Relaxed structures from a DFT study of a Si dangling bond (backed by two Si and one O) near the interface of HfO2/SiO2 on Si(001)

They can include metastable forms and reference structures, such as a clean host or a free molecule. Learned potentials proposed many of the starting structures, and made any amorphous part.

A reaction's end (H7Hf33NO130Si122), relaxed in r2SCAN:
293
Lattice="10.8885 0 0 0 10.8885 0 1.0762 -0.3654 37.9438" pbc="T T T"
O 2.87 2.715 0.117
O 8.3 8.122 0.179
Si 4.04 3.849 0.281
Si 9.461 9.261 0.258
Si 1.591 1.74 0.401
Si 1.984 7.009 0.379
Si 4.116 9.353 0.377
Si 7.201 6.963 0.488
Si 7.528 1.806 0.56
Si 9.193 3.582 0.603
Si 0.233 8.129 1.536
Si 2.823 0.026 1.564
Si 5.677 2.767 1.64
Si 8.481 0.013 1.704
Si 3.021 5.436 1.723
Si 5.625 8.175 1.733
Si 8.309 5.38 1.791
Si 0.107 2.758 1.851
Si 4.262 1.354 2.947
Si 9.779 6.787 2.997
Si 1.53 9.523 2.976
Si 7.029 9.559 3.032
Si 1.562 4.14 3.078
Si 6.925 4.093 3.148
Si 4.339 6.786 3.12
Si 9.784 1.284 3.185
Si 5.624 0.016 4.367
Si 2.932 2.715 4.367
Si 8.348 2.697 4.431
Si 0.212 5.48 4.437
Si 2.909 8.18 4.371
Si 8.398 8.159 4.364
Si 5.641 5.453 4.528
Si 0.258 10.823 4.48
Si 1.605 1.357 5.782
Si 6.977 1.351 5.77
Si 4.25 4.064 5.795
Si 9.731 4.081 5.77
Si 1.568 6.838 5.775
Si 7.054 6.825 5.798
Si 4.282 9.532 5.752
Si 9.734 9.489 5.788
Si 8.359 -0.012 7.105
Si 0.213 2.717 7.125
Si 5.636 2.717 7.133
Si 2.909 5.46 7.126
Si 5.658 8.181 7.131
Si 2.95 0.005 7.154
Si 8.39 5.44 7.158
Si 0.204 8.15 7.158
Si 4.313 1.368 8.52
Si 9.714 1.351 8.471
Si 1.56 4.105 8.487
Si 6.997 4.072 8.494
Si 4.292 6.798 8.487
Si 9.742 6.798 8.533
Si 1.568 9.518 8.496
Si 7.025 9.537 8.499
Si 11.054 -0.03 9.827
Si 8.346 2.698 9.85
Si 2.954 2.775 9.834
Si 5.692 0.015 9.867
Si 5.646 5.437 9.859
Si 11.096 5.434 9.883
Si 2.949 8.169 9.855
Si 8.365 8.168 9.876
Si 1.56 1.371 11.073
Si 9.681 4.075 11.196
Si 1.583 6.811 11.219
Si 6.987 6.807 11.224
Si 4.351 9.527 11.198
Si 7.025 1.35 11.287
Si 4.315 4.096 11.273
Si 9.704 9.528 11.268
Si 2.965 0.078 12.405
Si 11.059 2.648 12.435
Si 2.963 5.506 12.607
Si 8.338 5.453 12.579
Si 5.678 8.174 12.634
Si 11.108 8.166 12.582
Si 8.328 -0.046 12.699
Si 5.676 2.721 12.66
Si 1.527 4.033 13.714
Si 1.666 9.6 13.754
Si 4.277 1.304 13.936
Si 9.784 1.318 13.932
Si 9.732 6.808 13.938
Si 7.011 4.113 14.035
Si 4.251 6.912 14.052
Si 7 9.475 14.16
Si 2.622 2.511 15.072
Si 10.937 5.175 15.079
Si 0.556 0.179 15.173
Si 8.728 2.961 15.195
Si 3.276 8.767 15.23
Si 5.092 10.394 15.248
Si 5.847 5.761 15.317
Si 8.239 7.84 15.466
O 1.567 1.385 15.621
O 9.844 4.077 15.687
O 7.059 6.758 15.774
H 0.842 5.803 16.16
O 3.053 3.333 16.408
O 8.177 2.183 16.524
H 5.367 -0.061 16.648
O 11.196 10.243 16.575
O 5.101 5.412 16.724
O 2.488 8.648 16.698
O 8.908 8.1 16.954
Si 1.282 9.359 17.546
O 6.473 3.559 17.889
Si 7.855 2.723 18.015
Si 2.587 3.384 17.957
O 10.024 5.915 17.988
O 1.063 3.979 18.081
Si 5.307 4.654 18.127
Si 9.782 7.506 18.197
O 11.222 8.243 18.235
O 9.22 3.475 18.511
O 2.677 1.898 18.564
O 3.822 4.212 18.642
Si 10.497 4.5 18.648
O 1.96 10.261 18.706
O 7.436 1.515 18.978
O 5.941 5.58 19.296
Si 2.067 0.767 19.527
O 9 7.745 19.629
O 0.567 1.293 19.892
O 6.664 10.083 19.988
O 10.723 4.758 20.218
Si 7.53 0.557 20.261
O 9.128 0.271 20.438
Si 6.384 5.2 20.809
O 2.932 0.597 20.877
Si 10.389 1.048 21.056
O 7.829 4.545 21.083
Si 9.197 8.003 21.223
Hf 5.997 8.813 21.319
O 5.283 4.167 21.442
O 6.38 6.674 21.51
O 10.368 8.967 21.581
O 7.08 1.221 21.655
O 3.253 5.771 21.665
Hf 9.718 4.479 21.827
O 10.029 2.432 21.9
O 4.143 8.246 21.88
O 9.324 6.594 22.08
O 7.858 8.583 22.054
O 2.849 3.157 22.171
Si 3.888 4.379 22.196
O 1.546 7.708 22.154
O 11.04 0.294 22.337
Si 3.011 7.199 22.371
O 5.389 10.293 22.581
Hf 3.148 1.048 22.789
O 11.291 4.828 23.146
Hf 0.69 9.248 23.123
Hf 7.582 6.651 23.332
O 2.581 9.97 23.29
Hf 6.577 0.863 23.541
O 4.902 1.974 23.586
O 1.588 1.826 23.735
O 6.469 5.024 23.821
O 3.838 4.615 23.853
Hf 10.433 1.554 23.958
O 8.407 1.998 24.009
O 8.859 4.88 23.951
O 3.345 7.223 24.046
O 5.878 7.632 24.036
Hf 4.435 9.209 24.128
Hf 1.843 3.841 24.174
Hf 10.428 6.048 24.732
O 11.46 7.844 24.661
O 10.632 10.616 24.734
O 8.727 7.468 24.787
O 6.218 10.161 24.896
Hf 7.502 3.623 25.012
Hf 5.039 5.94 24.983
O 3.715 0.351 25.058
O 10.998 3.087 25.258
O 6.58 1.687 25.549
O 1.378 5.495 25.466
Hf 4.541 2.215 25.721
O 2.715 3.025 25.899
O 5.586 4.027 25.932
Hf 2.154 7.332 26.008
O 3.714 8.786 26.031
O 6.696 6.29 26.324
O 3.758 6.038 26.506
O 8.6 9.785 26.522
O 9.787 6.011 26.606
Hf 6.817 -0.229 26.76
O 1.454 0.789 26.849
Hf 8.296 7.603 26.782
Hf 10.52 10.434 26.788
O 7.994 3.774 26.906
O 1.281 9.135 26.868
Hf 3.019 10.489 26.904
O 9.923 1.466 27.034
Hf 0.938 2.729 27.156
O 4.689 0.906 27.353
O 6.492 8.834 27.562
Hf 6.508 4.933 27.892
O 9.974 7.963 28.015
O 1.941 6.917 28.068
O 7.265 1.148 28.194
O 10.389 3.929 28.198
O 2.24 3.807 28.317
Hf 8.875 2.512 28.375
O 4.903 3.685 28.457
Hf 3.378 5.488 28.49
O 8.023 6.189 28.546
Hf 9.956 5.872 28.746
O 5.222 6.407 28.848
O 2.775 9.733 28.866
O 10.62 10.349 28.874
Hf 0.835 8.528 28.974
Hf 5.595 1.893 29.205
O 0.927 1.883 29.345
O 7.298 3.487 29.402
Hf 5.76 8.348 29.393
O 5.404 10.502 29.664
O 3.726 1.522 29.898
O 11.067 6.957 30.111
Hf 2.358 2.987 30.197
O 9.281 1.9 30.27
O 2.905 5.129 30.377
O 7.378 8.225 30.37
Hf 3.598 10.377 30.526
Hf 10.9 0.508 30.58
O 9.537 4.689 30.725
O 4.402 8.492 30.899
O 0.929 9.379 30.883
O 5.851 2.517 31.238
Hf 7.929 3.264 31.39
O 1.946 0.869 31.601
O 1.054 3.707 31.645
Si 10.578 4.529 31.941
Si 7.709 8.42 31.939
O 3.503 3.397 32.069
O 7.071 4.945 32.071
Hf 11.165 7.889 32.137
O 9.172 7.859 32.199
O 9.881 0.105 32.271
O 2.395 7.232 32.26
O 7.461 9.966 32.321
Si 4.83 2.612 32.511
Hf 2.517 5.204 32.454
O 7.81 1.724 32.621
O 11.237 5.836 32.61
O 3.2 9.853 32.72
O 6.499 7.605 32.755
Si 8.41 0.264 32.916
O 4.256 1.131 32.886
O 4.72 5.956 32.935
Si 2.739 0.495 32.996
O 9.754 3.624 33.045
Hf 4.053 7.969 32.971
Si 6.37 5.952 33.087
O 5.445 3.326 33.846
O 11.188 8.736 33.931
O 1.902 0.828 34.3
O 2.416 5.185 34.416
O 8.267 0.099 34.543
O 7.176 5.849 34.503
Si 9.979 3.484 34.706
O 3.41 7.582 34.814
O 11.497 2.926 35.055
O 8.769 2.569 35.225
O 9.235 7.498 35.243
O 3.485 2.558 35.323
O 9.642 4.957 35.261
Si 1.942 2.001 35.431
Si 5.109 2.819 35.375
Si 2.421 6.435 35.441
Si 10.745 8.15 35.36
Si 7.827 1.289 35.544
O 6.199 1.585 35.529
Si 8.473 6.082 35.466
O 11.806 6.983 35.719
H 3.144 9.509 36.107
H 2.672 10.06 36.266
H 5.701 10.491 36.537
O 5.437 3.819 36.62
O 10.796 9.227 36.605
H 6.914 9.369 36.709
O 1.832 1.326 36.901
O 2.834 5.864 36.908
N 5.957 9.598 36.928
O 8.206 0.827 37.032
O 7.858 5.995 36.967
H 10.743 3.635 37.211
O 4.101 7.831 37.927

A reaction's end (H7Hf33NO130Si122), relaxed in r2SCAN:
293
Lattice="10.8885 0 0 0 10.8885 0 1.0762 -0.3654 37.9438" pbc="T T T"
O 2.851 2.722 0.108
O 3.089 8.319 0.056
O 8.318 8.112 0.168
Si 4.031 3.844 0.289
Si 9.464 9.267 0.264
H 5.35 10.616 0.325
Si 1.585 1.733 0.418
Si 2.067 7.109 0.396
Si 4.253 9.542 0.385
Si 7.207 6.968 0.498
Si 7.513 1.794 0.566
Si 9.179 3.572 0.599
Si 0.246 8.143 1.536
Si 2.796 0.035 1.591
Si 5.667 2.76 1.646
Si 8.471 0.009 1.71
Si 3.024 5.456 1.714
Si 5.615 8.166 1.724
Si 0.096 2.764 1.849
Si 8.31 5.378 1.79
Si 4.245 1.362 2.957
Si 9.784 6.79 2.989
Si 1.514 9.534 2.992
Si 7.021 9.545 3.028
Si 6.92 4.094 3.147
Si 1.558 4.153 3.065
Si 4.35 6.78 3.123
Si 9.779 1.284 3.185
Si 5.62 0.015 4.36
Si 2.926 2.73 4.37
Si 8.344 2.698 4.43
Si 0.211 5.485 4.434
Si 2.91 8.181 4.364
Si 8.4 8.161 4.362
Si 5.643 5.452 4.535
Si 0.248 10.83 4.493
Si 4.28 9.533 5.749
Si 1.601 1.366 5.783
Si 6.971 1.351 5.766
Si 4.247 4.069 5.801
Si 9.728 4.084 5.767
Si 1.569 6.843 5.772
Si 7.056 6.827 5.798
Si 9.727 9.491 5.794
Si 8.352 -0.009 7.107
Si 0.21 2.723 7.127
Si 5.634 2.717 7.132
Si 2.907 5.467 7.128
Si 5.657 8.184 7.128
Si 2.949 0.009 7.15
Si 8.39 5.442 7.158
Si 0.203 8.153 7.157
Si 4.311 1.37 8.519
Si 9.71 1.355 8.47
Si 1.558 4.11 8.488
Si 6.995 4.074 8.492
Si 4.291 6.804 8.487
Si 9.742 6.801 8.533
Si 1.567 9.522 8.494
Si 7.021 9.54 8.5
Si 11.053 -0.026 9.825
Si 8.344 2.701 9.849
Si 2.952 2.778 9.832
Si 5.689 0.017 9.868
Si 5.646 5.44 9.857
Si 11.096 5.438 9.884
Si 2.948 8.175 9.854
Si 8.364 8.172 9.874
Si 1.559 1.375 11.072
Si 9.68 4.079 11.195
Si 1.582 6.816 11.219
Si 6.986 6.811 11.222
Si 4.349 9.531 11.2
Si 7.024 1.353 11.286
Si 4.314 4.1 11.271
Si 9.703 9.532 11.266
Si 2.963 0.082 12.405
Si 11.059 2.651 12.433
Si 2.963 5.51 12.606
Si 8.337 5.458 12.576
Si 5.677 8.177 12.633
Si 11.108 8.171 12.581
Si 8.328 -0.042 12.698
Si 5.675 2.724 12.659
Si 1.526 4.037 13.713
Si 1.665 9.605 13.754
Si 4.277 1.308 13.935
Si 9.784 1.322 13.931
Si 9.731 6.812 13.937
Si 7.011 4.117 14.032
Si 4.251 6.914 14.051
Si 6.999 9.479 14.159
Si 2.622 2.515 15.069
Si 10.937 5.18 15.076
Si 0.557 0.184 15.173
Si 8.729 2.968 15.19
Si 3.277 8.769 15.228
Si 5.091 10.397 15.247
Si 5.849 5.764 15.314
Si 8.238 7.844 15.464
O 1.567 1.39 15.625
O 9.844 4.082 15.69
O 7.059 6.761 15.778
H 0.841 5.806 16.159
O 3.055 3.337 16.407
O 8.175 2.192 16.521
H 5.365 -0.059 16.649
O 11.196 10.249 16.577
O 5.107 5.409 16.724
O 2.489 8.65 16.699
O 8.908 8.104 16.955
Si 1.283 9.362 17.543
O 6.471 3.556 17.905
Si 7.857 2.725 18.013
Si 2.589 3.388 17.953
O 10.025 5.919 17.991
O 1.064 3.981 18.081
Si 5.307 4.655 18.127
Si 9.783 7.51 18.194
O 11.223 8.248 18.237
O 9.22 3.478 18.514
O 2.681 1.902 18.564
O 3.821 4.216 18.643
Si 10.498 4.502 18.643
O 1.962 10.262 18.707
O 7.449 1.509 18.973
O 5.939 5.584 19.298
Si 2.069 0.77 19.521
O 9.003 7.748 19.631
O 0.569 1.296 19.89
O 6.67 10.082 19.987
O 10.725 4.759 20.217
Si 7.536 0.557 20.257
O 9.132 0.268 20.446
Si 6.384 5.199 20.808
O 2.933 0.6 20.874
Si 10.394 1.049 21.054
O 7.83 4.547 21.087
Si 9.199 8.004 21.223
Hf 6 8.811 21.312
O 5.285 4.165 21.443
O 6.379 6.672 21.513
O 7.08 1.225 21.649
O 10.366 8.968 21.59
O 3.256 5.773 21.668
Hf 9.721 4.481 21.822
O 10.034 2.432 21.901
O 4.148 8.248 21.893
O 9.327 6.595 22.082
O 7.857 8.581 22.054
O 2.847 3.159 22.172
Si 3.89 4.379 22.195
O 1.55 7.709 22.157
O 11.052 0.297 22.336
Si 3.014 7.198 22.375
O 5.395 10.292 22.576
Hf 3.147 1.05 22.783
O 11.293 4.829 23.147
Hf 0.694 9.25 23.124
Hf 7.583 6.648 23.329
O 2.586 9.972 23.291
Hf 6.579 0.866 23.532
O 4.902 1.973 23.581
O 1.593 1.828 23.739
O 6.47 5.022 23.823
O 3.842 4.612 23.855
Hf 10.437 1.557 23.954
O 8.41 1.998 24.008
O 8.861 4.881 23.953
O 5.881 7.629 24.042
O 3.346 7.22 24.051
Hf 4.441 9.207 24.123
Hf 1.846 3.843 24.174
Hf 10.432 6.05 24.728
O 11.464 7.846 24.663
O 10.636 10.62 24.733
O 8.731 7.469 24.783
O 6.223 10.163 24.889
Hf 7.507 3.623 25.011
Hf 5.04 5.939 24.985
O 3.719 0.352 25.059
O 11 3.088 25.26
O 6.581 1.687 25.546
O 1.38 5.497 25.468
Hf 4.542 2.217 25.716
O 2.717 3.028 25.904
O 5.591 4.027 25.935
Hf 2.158 7.332 26.011
O 3.717 8.788 26.03
O 6.7 6.291 26.324
O 3.761 6.037 26.513
O 8.607 9.787 26.52
O 9.79 6.013 26.605
Hf 6.826 -0.221 26.748
O 1.457 0.792 26.85
Hf 8.302 7.602 26.776
Hf 10.526 10.437 26.787
O 7.998 3.774 26.906
O 1.283 9.136 26.869
Hf 3.023 10.492 26.899
O 9.926 1.469 27.036
Hf 0.941 2.732 27.155
O 4.69 0.913 27.353
O 6.494 8.838 27.546
Hf 6.51 4.933 27.888
O 9.976 7.962 28.018
O 1.946 6.921 28.075
O 7.267 1.152 28.19
O 10.392 3.93 28.199
O 2.239 3.812 28.325
Hf 8.878 2.513 28.375
O 4.904 3.691 28.459
Hf 3.38 5.49 28.499
O 8.024 6.189 28.545
Hf 9.956 5.872 28.746
O 5.227 6.41 28.846
O 2.77 9.742 28.865
O 10.62 10.351 28.874
Hf 0.833 8.528 28.976
Hf 5.6 1.902 29.2
O 0.928 1.883 29.351
O 7.298 3.485 29.403
Hf 5.77 8.349 29.369
O 5.412 10.503 29.659
O 3.73 1.527 29.897
O 11.068 6.952 30.113
Hf 2.359 2.987 30.201
O 9.28 1.898 30.271
O 2.917 5.127 30.392
O 7.382 8.224 30.356
Hf 3.606 10.389 30.511
Hf 10.898 0.506 30.582
O 9.538 4.685 30.729
O 4.399 8.482 30.866
O 0.918 9.375 30.887
O 5.846 2.526 31.238
Hf 7.929 3.259 31.391
O 1.947 0.868 31.603
O 1.053 3.703 31.651
Si 10.574 4.523 31.948
Si 7.71 8.419 31.924
O 3.495 3.386 32.088
O 7.084 4.944 32.078
Hf 11.158 7.883 32.139
O 9.166 7.853 32.196
O 9.876 0.105 32.274
O 2.389 7.218 32.254
O 7.455 9.963 32.307
Si 4.832 2.609 32.519
Hf 2.505 5.186 32.47
O 7.8 1.717 32.617
O 11.235 5.826 32.625
O 6.497 7.608 32.745
O 3.22 9.846 32.688
Si 8.402 0.259 32.913
O 4.264 1.121 32.884
O 4.733 5.953 32.935
Hf 4.063 7.953 32.892
Si 2.747 0.482 32.989
O 9.753 3.608 33.046
Si 6.382 5.952 33.09
O 5.45 3.312 33.855
O 11.188 8.743 33.923
O 1.927 0.772 34.313
O 2.48 5.258 34.428
O 8.238 0.077 34.538
O 7.191 5.872 34.505
Si 9.98 3.455 34.709
O 3.475 7.684 34.815
O 11.502 2.886 35.041
O 8.757 2.548 35.207
O 9.268 7.481 35.238
O 3.477 2.541 35.313
O 9.651 4.932 35.263
Si 1.945 1.955 35.44
Si 5.103 2.799 35.383
Si 2.489 6.513 35.448
Si 10.765 8.163 35.364
Si 7.815 1.27 35.548
O 6.178 1.542 35.527
Si 8.497 6.071 35.474
O 11.861 7.025 35.711
H 4.758 8.73 35.891
H 6.405 8.923 36.082
H 5.467 10.251 36.058
N 5.491 9.277 36.358
O 5.443 3.798 36.619
O 10.803 9.238 36.605
O 1.85 1.27 36.9
O 2.944 5.978 36.904
O 8.206 0.817 37.028
O 7.863 6.005 36.964
H 10.733 3.62 37.205

A reaction's end (H7Hf33NO130Si122), relaxed in r2SCAN:
293
Lattice="10.8885 0 0 0 10.8885 0 1.0762 -0.3654 37.9438" pbc="T T T"
O 2.905 8.303 0.023
O 2.856 2.725 0.121
O 8.28 8.138 0.168
Si 4.025 3.858 0.281
Si 9.443 9.275 0.255
Si 1.588 1.736 0.411
Si 1.944 7.041 0.39
Si 4.072 9.392 0.392
Si 7.204 6.957 0.471
Si 7.517 1.818 0.565
Si 9.183 3.591 0.605
Si 2.814 0.054 1.604
Si 5.663 2.78 1.643
Si 0.196 8.139 1.554
Si 8.465 0.022 1.706
Si 3.005 5.459 1.711
Si 5.601 8.17 1.697
Si 0.096 2.763 1.847
Si 8.301 5.39 1.799
Si 4.254 1.38 2.967
Si 9.756 6.798 3.014
Si 1.51 9.531 2.985
Si 7.002 9.558 3.014
Si 1.548 4.155 3.07
Si 4.327 6.797 3.113
Si 9.771 1.292 3.185
Si 6.913 4.104 3.151
Si 5.613 0.02 4.366
Si 2.916 2.737 4.375
Si 8.336 2.705 4.432
Si 0.2 5.488 4.439
Si 2.897 8.188 4.37
Si 8.371 8.172 4.366
Si 5.627 5.465 4.527
Si 0.242 10.834 4.487
Si 1.591 1.37 5.784
Si 6.966 1.357 5.769
Si 4.237 4.08 5.8
Si 9.718 4.089 5.772
Si 1.557 6.846 5.776
Si 7.036 6.835 5.802
Si 4.268 9.541 5.753
Si 9.715 9.498 5.788
Si 8.346 -0.003 7.11
Si 5.624 2.725 7.131
Si 11.088 2.727 7.129
Si 2.896 5.472 7.132
Si 5.642 8.191 7.135
Si 2.937 0.016 7.154
Si 8.377 5.449 7.159
Si 11.077 8.159 7.156
Si 4.301 1.377 8.52
Si 9.702 1.36 8.474
Si 1.548 4.115 8.49
Si 6.985 4.08 8.494
Si 4.278 6.809 8.493
Si 9.73 6.806 8.534
Si 1.554 9.527 8.495
Si 7.012 9.546 8.502
Si 11.043 -0.022 9.829
Si 2.942 2.783 9.835
Si 5.68 0.024 9.869
Si 8.334 2.707 9.851
Si 5.635 5.444 9.861
Si 11.084 5.443 9.885
Si 2.935 8.18 9.857
Si 8.354 8.176 9.877
Si 1.55 1.379 11.074
Si 9.67 4.083 11.198
Si 1.571 6.82 11.221
Si 6.976 6.814 11.225
Si 4.339 9.535 11.2
Si 7.014 1.358 11.289
Si 4.304 4.104 11.274
Si 9.693 9.536 11.269
Si 2.954 0.085 12.407
Si 11.049 2.655 12.435
Si 2.953 5.514 12.608
Si 8.327 5.46 12.581
Si 5.668 8.182 12.635
Si 11.097 8.174 12.584
Si 8.318 -0.039 12.7
Si 5.665 2.728 12.662
Si 1.518 4.04 13.715
Si 1.657 9.607 13.755
Si 4.268 1.311 13.937
Si 9.776 1.324 13.933
Si 9.722 6.814 13.939
Si 7.002 4.119 14.037
Si 4.242 6.918 14.053
Si 6.99 9.482 14.162
Si 2.614 2.518 15.072
Si 10.928 5.182 15.08
Si 0.548 0.185 15.175
Si 8.72 2.966 15.195
Si 3.268 8.772 15.229
Si 5.083 10.4 15.248
Si 5.838 5.766 15.319
Si 8.231 7.846 15.468
O 1.557 1.393 15.622
O 9.835 4.083 15.688
O 7.049 6.765 15.775
H 0.833 5.809 16.16
O 3.049 3.338 16.408
O 8.172 2.186 16.524
H 5.356 -0.055 16.649
O 11.189 10.249 16.577
O 5.096 5.415 16.727
O 2.48 8.651 16.697
O 8.902 8.102 16.956
Si 1.275 9.363 17.546
O 6.47 3.561 17.889
Si 7.851 2.725 18.016
Si 2.584 3.387 17.957
O 10.021 5.917 17.989
O 1.06 3.981 18.079
Si 5.304 4.656 18.129
Si 9.778 7.508 18.197
O 11.216 8.247 18.235
O 9.217 3.477 18.51
O 2.676 1.9 18.563
O 3.819 4.214 18.644
Si 10.494 4.501 18.647
O 1.958 10.263 18.706
O 7.434 1.517 18.981
O 5.941 5.581 19.298
Si 2.068 0.769 19.527
O 8.997 7.746 19.631
O 0.569 1.295 19.894
O 6.668 10.081 19.988
O 10.723 4.758 20.218
Si 7.532 0.556 20.261
O 9.13 0.271 20.434
Si 6.388 5.198 20.809
O 2.936 0.596 20.875
Si 10.39 1.047 21.056
O 7.833 4.542 21.081
Si 9.199 8.002 21.224
Hf 6.001 8.811 21.318
O 5.288 4.164 21.442
O 6.386 6.672 21.511
O 10.371 8.963 21.58
O 7.083 1.218 21.656
O 3.257 5.768 21.665
Hf 9.721 4.477 21.828
O 10.032 2.43 21.901
O 4.148 8.242 21.882
O 9.326 6.592 22.08
O 7.861 8.582 22.057
O 2.854 3.153 22.171
Si 3.892 4.376 22.195
O 1.551 7.705 22.152
O 11.041 0.291 22.337
Si 3.016 7.195 22.371
O 5.392 10.29 22.58
Hf 3.153 1.044 22.788
O 11.296 4.824 23.145
Hf 0.694 9.244 23.122
Hf 7.586 6.648 23.333
O 2.586 9.967 23.288
Hf 6.582 0.858 23.542
O 4.907 1.969 23.586
O 1.594 1.821 23.733
O 6.473 5.02 23.819
O 3.843 4.612 23.852
Hf 10.438 1.55 23.959
O 8.412 1.993 24.01
O 8.863 4.876 23.951
O 3.349 7.218 24.046
O 5.882 7.627 24.038
Hf 4.439 9.204 24.127
Hf 1.848 3.837 24.172
Hf 10.434 6.044 24.731
O 11.465 7.84 24.66
O 10.64 10.611 24.734
O 8.734 7.464 24.786
O 6.223 10.155 24.895
Hf 7.507 3.618 25.011
Hf 5.044 5.935 24.984
O 3.721 0.345 25.058
O 11.005 3.083 25.258
O 6.585 1.681 25.549
O 1.383 5.49 25.465
Hf 4.546 2.209 25.721
O 2.721 3.02 25.899
O 5.591 4.022 25.931
Hf 2.16 7.326 26.008
O 3.72 8.78 26.03
O 6.704 6.282 26.322
O 3.764 6.033 26.508
O 8.607 9.781 26.52
O 9.795 6.006 26.606
Hf 6.822 -0.238 26.76
O 1.462 0.784 26.85
Hf 8.303 7.597 26.782
Hf 10.527 10.428 26.788
O 8.001 3.768 26.903
O 1.287 9.129 26.867
Hf 3.026 10.482 26.904
O 9.931 1.461 27.031
Hf 0.947 2.725 27.156
O 4.696 0.899 27.353
O 6.504 8.823 27.561
Hf 6.514 4.926 27.891
O 9.979 7.958 28.015
O 1.947 6.911 28.069
O 7.273 1.14 28.191
O 10.397 3.924 28.197
O 2.248 3.803 28.318
Hf 8.883 2.506 28.37
O 4.91 3.676 28.455
Hf 3.384 5.484 28.493
O 8.029 6.183 28.546
Hf 9.963 5.867 28.745
O 5.231 6.398 28.847
O 2.781 9.723 28.865
O 10.627 10.345 28.873
Hf 0.841 8.523 28.974
Hf 5.604 1.887 29.201
O 0.937 1.878 29.345
O 7.305 3.477 29.398
Hf 5.777 8.335 29.395
O 5.417 10.489 29.657
O 3.737 1.511 29.898
O 11.075 6.951 30.11
Hf 2.371 2.98 30.197
O 9.288 1.894 30.267
O 2.919 5.123 30.381
O 7.391 8.217 30.377
Hf 3.614 10.365 30.52
Hf 10.91 0.504 30.58
O 9.546 4.682 30.725
O 4.419 8.478 30.898
O 0.935 9.375 30.882
O 5.859 2.505 31.235
Hf 7.936 3.257 31.384
O 1.952 0.871 31.605
O 1.066 3.701 31.643
Si 10.588 4.52 31.939
Si 7.726 8.415 31.945
O 7.06 4.94 32.036
O 3.514 3.392 32.072
Hf 11.181 7.883 32.137
O 9.19 7.856 32.199
O 9.893 0.109 32.273
O 2.409 7.22 32.25
O 7.476 9.961 32.326
Si 4.841 2.605 32.51
Hf 2.523 5.194 32.46
O 7.816 1.721 32.622
O 11.247 5.827 32.609
O 3.217 9.846 32.693
O 6.524 7.597 32.77
Si 8.421 0.264 32.918
O 4.268 1.124 32.887
Si 2.753 0.482 32.99
O 9.771 3.606 33.041
O 4.742 5.958 32.971
Hf 4.06 7.962 32.973
Si 6.396 5.942 33.083
O 5.453 3.32 33.845
O 11.201 8.737 33.928
O 1.934 0.772 34.315
O 2.425 5.212 34.423
O 8.283 0.101 34.547
O 7.262 5.793 34.46
Si 10.011 3.462 34.7
O 3.362 7.642 34.808
O 11.52 2.881 35.048
O 8.784 2.574 35.228
O 9.717 4.947 35.247
O 9.245 7.496 35.232
O 3.494 2.537 35.322
Si 1.961 1.954 35.436
Si 5.116 2.812 35.372
Si 8.533 6.055 35.447
Si 2.412 6.466 35.444
Si 10.748 8.162 35.358
Si 7.84 1.293 35.544
O 6.212 1.586 35.529
O 11.793 6.989 35.733
H 5.295 7.006 36.147
H 5.674 6.375 36.225
H 5.679 -0.302 36.603
O 5.434 3.813 36.619
O 10.794 9.24 36.604
H 6.795 9.355 36.629
O 1.856 1.273 36.901
O 2.837 5.904 36.91
N 5.882 9.656 36.935
O 8.209 0.834 37.035
O 7.927 5.942 36.95
H 10.732 3.641 37.211
